Relaxed structures: Immm Sr2PdO3(001) on P-4m2 Si3Ge(112) [diamond structure (110)]

6 cells of Sr2PdO3(001) on 2 of Si3Ge(112), with [010] along [11-1]; the film is strained by +3.6% and −2.9% in the plane and +0.1% along its normal. The learned potential PET-MAD placed the film on the substrate, for up to three pairs of terminations. DFT then relaxed up to 6 Å on each side of the interface, with the rest of the substrate held and the rest of the film rigid, and the same atoms of each slab alone.

The interface (24 Ge, 8 H, 72 O, 24 Pd, 72 Si and 48 Sr atoms), relaxed in r2SCAN+rVV10:
248
Lattice="0 7.7543 0 -10.9406 0 0 0 0 64" pbc="T T F"
H -7.36 1.839 7.625
H -1.89 1.839 7.625
H -10.412 3.796 7.61
H -4.942 3.796 7.61
H -7.316 5.804 7.594
H -1.846 5.804 7.594
H -10.456 7.722 7.637
H -4.986 7.722 7.637
Si -9.533 3.798 8.818
Si -4.063 3.798 8.818
Ge -8.224 5.775 8.835
Ge -2.754 5.775 8.835
Si -8.218 1.865 8.851
Si -2.747 1.865 8.851
Si -9.588 7.719 8.854
Si -4.117 7.719 8.854
Si -6.826 1.853 10.738
Si -1.355 1.853 10.738
Ge -10.935 3.818 10.746
Ge -5.465 3.818 10.746
Si -6.844 5.774 10.774
Si -1.374 5.774 10.774
Si -5.474 7.686 10.766
Si -0.004 7.686 10.766
Ge -8.206 1.874 12.69
Ge -2.736 1.874 12.69
Si -9.575 3.836 12.713
Si -4.104 3.836 12.713
Si -8.204 5.747 12.694
Si -2.733 5.747 12.694
Si -9.567 7.663 12.67
Si -4.096 7.663 12.67
Si -6.838 1.885 14.646
Si -1.368 1.885 14.646
Si -5.47 3.805 14.627
Si 0 3.805 14.627
Si -6.838 5.724 14.607
Si -1.368 5.724 14.607
Ge -5.47 7.682 14.627
Ge 0 7.682 14.627
Si -9.573 3.794 16.546
Si -4.103 3.794 16.546
Si -8.205 1.875 16.565
Si -2.735 1.875 16.565
Ge -8.205 5.752 16.565
Ge -2.735 5.752 16.565
Si -9.573 7.71 16.584
Si -4.103 7.71 16.584
Si -6.838 1.865 18.485
Si -1.368 1.865 18.485
Ge -5.47 3.823 18.504
Ge 0 3.823 18.504
Si -6.838 5.781 18.523
Si -1.368 5.781 18.523
Si -5.47 7.7 18.504
Si 0 7.7 18.504
Ge -8.205 1.893 20.442
Ge -2.735 1.893 20.442
Si -8.205 5.77 20.442
Si -2.735 5.77 20.442
Si -9.573 7.69 20.423
Si -4.103 7.69 20.423
Si -9.573 3.851 20.462
Si -4.103 3.851 20.462
Si -6.838 1.922 22.4
Si -1.368 1.922 22.4
Si -5.47 3.841 22.381
Si 0 3.841 22.381
Si -6.838 5.76 22.362
Si -1.368 5.76 22.362
Ge -5.47 7.718 22.381
Ge 0 7.718 22.381
Si -8.205 1.911 24.32
Si -2.735 1.911 24.32
Si -9.573 3.831 24.3
Si -4.103 3.831 24.3
Ge -8.205 5.789 24.32
Ge -2.735 5.789 24.32
Si -9.573 7.746 24.339
Si -4.103 7.746 24.339
Si -6.812 1.891 26.237
Ge -0.032 3.844 26.213
Si -0.036 7.728 26.224
Si -1.399 1.889 26.283
Ge -5.416 3.842 26.3
Si -6.803 5.801 26.268
Si -1.39 5.804 26.318
Si -5.431 7.728 26.285
Si -8.289 5.811 28.124
Ge -8.289 1.879 28.159
Si -9.598 3.866 28.153
Si -9.668 7.698 28.152
Si -4.059 7.698 28.222
Si -4.038 3.869 28.284
Si -2.663 5.785 28.328
Ge -2.643 1.91 28.356
Si -6.483 1.902 29.631
Si -6.548 5.803 29.619
Si -0.098 3.852 29.942
Si -5.41 3.87 30.214
Ge -10.798 7.683 30.207
Ge -5.291 7.708 30.304
Si -1.226 1.865 30.401
Si -1.31 5.801 30.353
O -1.972 1.934 31.837
O -2.056 5.74 31.789
Sr -3.375 3.837 32.894
Sr -3.185 7.709 32.976
O -5.022 1.937 33.198
O -8.643 1.966 33.184
Sr -10.334 3.826 33.183
Sr -6.825 3.831 33.242
O -8.645 5.69 33.186
O -5.03 5.725 33.203
Sr -10.04 7.705 33.242
Sr -6.578 7.708 33.249
O -1.522 3.83 34.682
O -1.115 7.709 34.714
O -4.545 7.708 35.026
O -8.186 7.705 35.073
Pd -8.613 1.896 35.218
Pd -4.948 1.902 35.202
Pd -1.335 1.899 35.156
O -9.051 3.828 35.241
Pd -8.614 5.761 35.218
Pd -4.95 5.759 35.204
Pd -1.331 5.762 35.152
O -5.423 3.83 35.257
Sr -3.261 3.832 37.032
Sr -10.55 3.831 37.106
Sr -6.923 3.829 37.117
Sr -10.394 7.705 37.061
Sr -6.705 7.707 37.086
Sr -3.117 7.705 37.052
O -8.63 1.847 37.278
O -4.931 1.865 37.283
O -1.319 1.884 37.255
O -8.63 5.811 37.279
O -4.93 5.795 37.286
O -1.319 5.776 37.26
O -10.451 3.829 39.534
O -6.804 3.829 39.534
O -3.157 3.829 39.534
O -10.451 7.706 39.534
O -6.804 7.706 39.534
O -3.157 7.706 39.534
Sr -8.628 1.891 39.715
Sr -4.981 1.891 39.715
Sr -1.334 1.891 39.715
Sr -8.628 5.768 39.715
Sr -4.981 5.768 39.715
Sr -1.334 5.768 39.715
O -10.45 1.891 41.592
O -6.803 1.891 41.592
O -3.156 1.891 41.592
Pd -10.452 3.83 41.593
Pd -6.805 3.83 41.593
Pd -3.158 3.83 41.593
O -10.45 5.768 41.592
O -6.803 5.768 41.592
O -3.156 5.768 41.592
Pd -10.452 7.707 41.593
Pd -6.805 7.707 41.593
Pd -3.158 7.707 41.593
Sr -8.628 1.891 43.47
Sr -4.981 1.891 43.47
Sr -1.334 1.891 43.47
Sr -8.628 5.768 43.47
Sr -4.981 5.768 43.47
Sr -1.334 5.768 43.47
O -10.451 3.83 43.652
O -6.804 3.83 43.652
O -3.157 3.83 43.652
O -10.451 7.707 43.652
O -6.804 7.707 43.652
O -3.157 7.707 43.652
O -8.628 1.891 45.931
O -4.981 1.891 45.931
O -1.334 1.891 45.931
O -8.628 5.768 45.931
O -4.981 5.768 45.931
O -1.334 5.768 45.931
Sr -10.451 3.83 46.112
Sr -6.804 3.83 46.112
Sr -3.157 3.83 46.112
Sr -10.451 7.707 46.112
Sr -6.804 7.707 46.112
Sr -3.157 7.707 46.112
Pd -8.628 1.891 47.991
Pd -4.982 1.891 47.991
Pd -1.335 1.891 47.991
O -8.627 3.83 47.989
O -4.98 3.83 47.989
O -1.333 3.83 47.989
Pd -8.628 5.768 47.991
Pd -4.982 5.768 47.991
Pd -1.335 5.768 47.991
O -8.627 7.707 47.989
O -4.98 7.707 47.989
O -1.333 7.707 47.989
Sr -10.451 3.83 49.867
Sr -6.804 3.83 49.867
Sr -3.157 3.83 49.867
Sr -10.451 7.707 49.867
Sr -6.804 7.707 49.867
Sr -3.157 7.707 49.867
O -8.627 1.891 50.049
O -4.981 1.891 50.049
O -1.334 1.891 50.049
O -8.627 5.768 50.049
O -4.981 5.768 50.049
O -1.334 5.768 50.049
O -10.426 3.828 52.322
O -6.779 3.828 52.322
O -3.133 3.828 52.322
O -10.426 7.705 52.322
O -6.779 7.705 52.322
O -3.133 7.705 52.322
Sr -8.66 1.891 52.503
Sr -5.013 1.891 52.503
Sr -1.366 1.891 52.503
Sr -8.66 5.768 52.503
Sr -5.013 5.768 52.503
Sr -1.366 5.768 52.503
O -10.658 1.891 54.416
O -7.011 1.891 54.416
O -3.365 1.891 54.416
Pd -10.39 3.828 54.387
Pd -6.743 3.828 54.387
Pd -3.096 3.828 54.387
O -10.658 5.768 54.416
O -7.011 5.768 54.416
O -3.365 5.768 54.416
Pd -10.39 7.705 54.387
Pd -6.743 7.705 54.387
Pd -3.096 7.705 54.387
Sr -8.658 1.889 56.276
Sr -5.012 1.889 56.276
Sr -1.365 1.889 56.276
Sr -8.658 5.767 56.276
Sr -5.012 5.767 56.276
Sr -1.365 5.767 56.276
O -10.405 3.83 56.432
O -6.758 3.83 56.432
O -3.111 3.83 56.432
O -10.405 7.707 56.432
O -6.758 7.707 56.432
O -3.111 7.707 56.432

The strained slab of Immm Sr2PdO3(001) alone (72 O, 24 Pd and 48 Sr atoms), relaxed in r2SCAN+rVV10:
144
Lattice="0 7.7543 0 -10.9406 0 0 0 0 38.4" pbc="T T F"
O -8.59 1.884 7.539
O -4.942 1.882 7.539
O -1.296 1.884 7.54
O -8.588 5.771 7.539
O -4.941 5.773 7.539
O -1.295 5.771 7.54
Sr -10.565 3.826 7.681
Sr -6.918 3.827 7.678
Sr -3.271 3.826 7.68
Sr -10.274 7.704 7.683
Sr -6.628 7.704 7.681
Sr -2.982 7.704 7.683
O -9.057 3.827 9.546
O -5.41 3.827 9.543
O -1.763 3.827 9.546
Pd -8.587 1.889 9.593
Pd -4.94 1.888 9.593
Pd -1.293 1.888 9.594
Pd -8.587 5.766 9.594
Pd -4.941 5.766 9.593
Pd -1.294 5.766 9.594
O -8.117 7.705 9.565
O -4.47 7.704 9.569
O -0.824 7.704 9.568
Sr -10.518 3.828 11.513
Sr -6.87 3.828 11.512
Sr -3.224 3.828 11.513
Sr -10.288 7.706 11.514
Sr -6.641 7.705 11.513
Sr -2.993 7.705 11.514
O -8.583 1.893 11.668
O -4.938 1.894 11.668
O -1.29 1.893 11.669
O -8.585 5.762 11.668
O -4.939 5.761 11.668
O -1.291 5.762 11.669
O -10.405 3.828 13.955
O -6.758 3.828 13.955
O -3.111 3.828 13.955
O -10.405 7.705 13.955
O -6.758 7.705 13.955
O -3.111 7.705 13.955
Sr -8.581 1.89 14.136
Sr -4.934 1.89 14.136
Sr -1.287 1.89 14.136
Sr -8.581 5.767 14.136
Sr -4.934 5.767 14.136
Sr -1.287 5.767 14.136
O -10.404 1.89 16.013
O -6.757 1.89 16.013
O -3.11 1.89 16.013
Pd -10.405 3.828 16.015
Pd -6.759 3.828 16.015
Pd -3.112 3.828 16.015
O -10.404 5.767 16.013
O -6.757 5.767 16.013
O -3.11 5.767 16.013
Pd -10.405 7.705 16.015
Pd -6.759 7.705 16.015
Pd -3.112 7.705 16.015
Sr -8.581 1.89 17.891
Sr -4.934 1.89 17.891
Sr -1.287 1.89 17.891
Sr -8.581 5.767 17.891
Sr -4.934 5.767 17.891
Sr -1.287 5.767 17.891
O -10.404 3.829 18.073
O -6.757 3.829 18.073
O -3.111 3.829 18.073
O -10.404 7.706 18.073
O -6.757 7.706 18.073
O -3.111 7.706 18.073
O -8.581 1.889 20.352
O -4.934 1.889 20.352
O -1.287 1.889 20.352
O -8.581 5.766 20.352
O -4.934 5.766 20.352
O -1.287 5.766 20.352
Sr -10.405 3.828 20.534
Sr -6.758 3.828 20.534
Sr -3.111 3.828 20.534
Sr -10.405 7.705 20.534
Sr -6.758 7.705 20.534
Sr -3.111 7.705 20.534
Pd -8.582 1.89 22.412
Pd -4.935 1.89 22.412
Pd -1.288 1.89 22.412
O -8.58 3.828 22.41
O -4.934 3.828 22.41
O -1.287 3.828 22.41
Pd -8.582 5.767 22.412
Pd -4.935 5.767 22.412
Pd -1.288 5.767 22.412
O -8.58 7.706 22.41
O -4.934 7.706 22.41
O -1.287 7.706 22.41
Sr -10.404 3.828 24.288
Sr -6.758 3.828 24.288
Sr -3.111 3.828 24.288
Sr -10.404 7.706 24.288
Sr -6.758 7.706 24.288
Sr -3.111 7.706 24.288
O -8.581 1.89 24.47
O -4.934 1.89 24.47
O -1.287 1.89 24.47
O -8.581 5.767 24.47
O -4.934 5.767 24.47
O -1.287 5.767 24.47
O -10.38 3.827 26.744
O -6.733 3.827 26.744
O -3.086 3.827 26.744
O -10.38 7.704 26.744
O -6.733 7.704 26.744
O -3.086 7.704 26.744
Sr -8.614 1.889 26.924
Sr -4.967 1.889 26.924
Sr -1.32 1.889 26.924
Sr -8.614 5.766 26.924
Sr -4.967 5.766 26.924
Sr -1.32 5.766 26.924
O -10.612 1.889 28.837
O -6.965 1.889 28.837
O -3.318 1.889 28.837
Pd -10.343 3.826 28.808
Pd -6.697 3.826 28.808
Pd -3.05 3.826 28.808
O -10.612 5.766 28.837
O -6.965 5.766 28.837
O -3.318 5.766 28.837
Pd -10.343 7.704 28.808
Pd -6.697 7.704 28.808
Pd -3.05 7.704 28.808
Sr -8.612 1.888 30.697
Sr -4.965 1.888 30.697
Sr -1.318 1.888 30.697
Sr -8.612 5.765 30.697
Sr -4.965 5.765 30.697
Sr -1.318 5.765 30.697
O -10.358 3.829 30.853
O -6.712 3.829 30.853
O -3.065 3.829 30.853
O -10.358 7.706 30.853
O -6.712 7.706 30.853
O -3.065 7.706 30.853
